Hexagonal Sc3IrGa2Al3 from first principles

This crystal was modelled from Sc3NiGa2Al3 (P-62m; itself a constructed crystal) by replacing Ni by Ir.

r2SCAN: meta-GGA DFT (our DFT code), gave the structure
PBEsol: plane-wave DFT (our DFT code), relaxed for itself

Computing times, on virtual CPUs of a shared AMD EPYC server
Method | k-points | One run
r2SCAN (our DFT code) | 6×6×9 | 49 s on 1 CPU
PBEsol (our DFT code) | 6×6×9 | 35 s on 1 CPU
SCAN (VASP) | 6×6×9 | not given
HSE06 (our DFT code) | 6×6×9 | 74 s on 6 CPUs
HSE12s+SOC (our DFT code) | 6×6×9 | 4 min on 16 CPUs
One run is the wall time to compute the 9-atom cell from scratch, at fixed geometry with those k-points, plus any analysis of its bands, orbitals and charges, which differs between methods.

The resistivity is only the part that phonons cause in a perfect, ordered crystal, by the Boltzmann equation with harmonic phonons and no thermal expansion. In tests, half of 74 compounds measured 1.1 to 2 times r2SCAN's value, or 1.2 to 2.1 times PBEsol's, in part from their defects. A quarter measured more, carbides often several times as much, and a few about a third less than was computed. Spin-orbit coupling is left out, and can matter with Ir: in tests with Ta, W, Re, Ir and Pt, leaving it out put the resistivity 4 to 36% low. The mean over directions is the inverse of the mean conductivity, and is near a polycrystal's value.

The crystal is hexagonal (P-62m). Its primitive cell in JSON:
{"lattice_angstrom": [[6.6563, 0.0, 0.0], [-3.3281, 5.7645, 0.0], [0.0, 0.0, 4.1185]], "species": ["Al", "Al", "Al", "Sc", "Sc", "Sc", "Ir", "Ga", "Ga"], "fractional": [[0.7635, 0.0, 0.5], [0.2365, 0.2365, 0.5], [0.0, 0.7635, 0.5], [0.4191, 0.0, 0.0], [0.5809, 0.5809, 0.0], [0.0, 0.4191, 0.0], [0.0, 0.0, 0.0], [0.3333, 0.6667, 0.5], [0.6667, 0.3333, 0.5]]}

Method | Formation energy (eV/atom) | Volume per atom (Å³) | Resistivity from phonons at 300 K (mean over directions), in μΩ cm | Bulk modulus (GPa)
r2SCAN | −0.888 | 17.56 | 26.9 | n/a
PBEsol | −0.813 | 17.27 | 29.3 | 110

It has no band gap in r2SCAN. It has none in HSE06 or HSE12s+SOC either.

At 0 K, r2SCAN finds no imaginary vibration in a supercell of 108 atoms.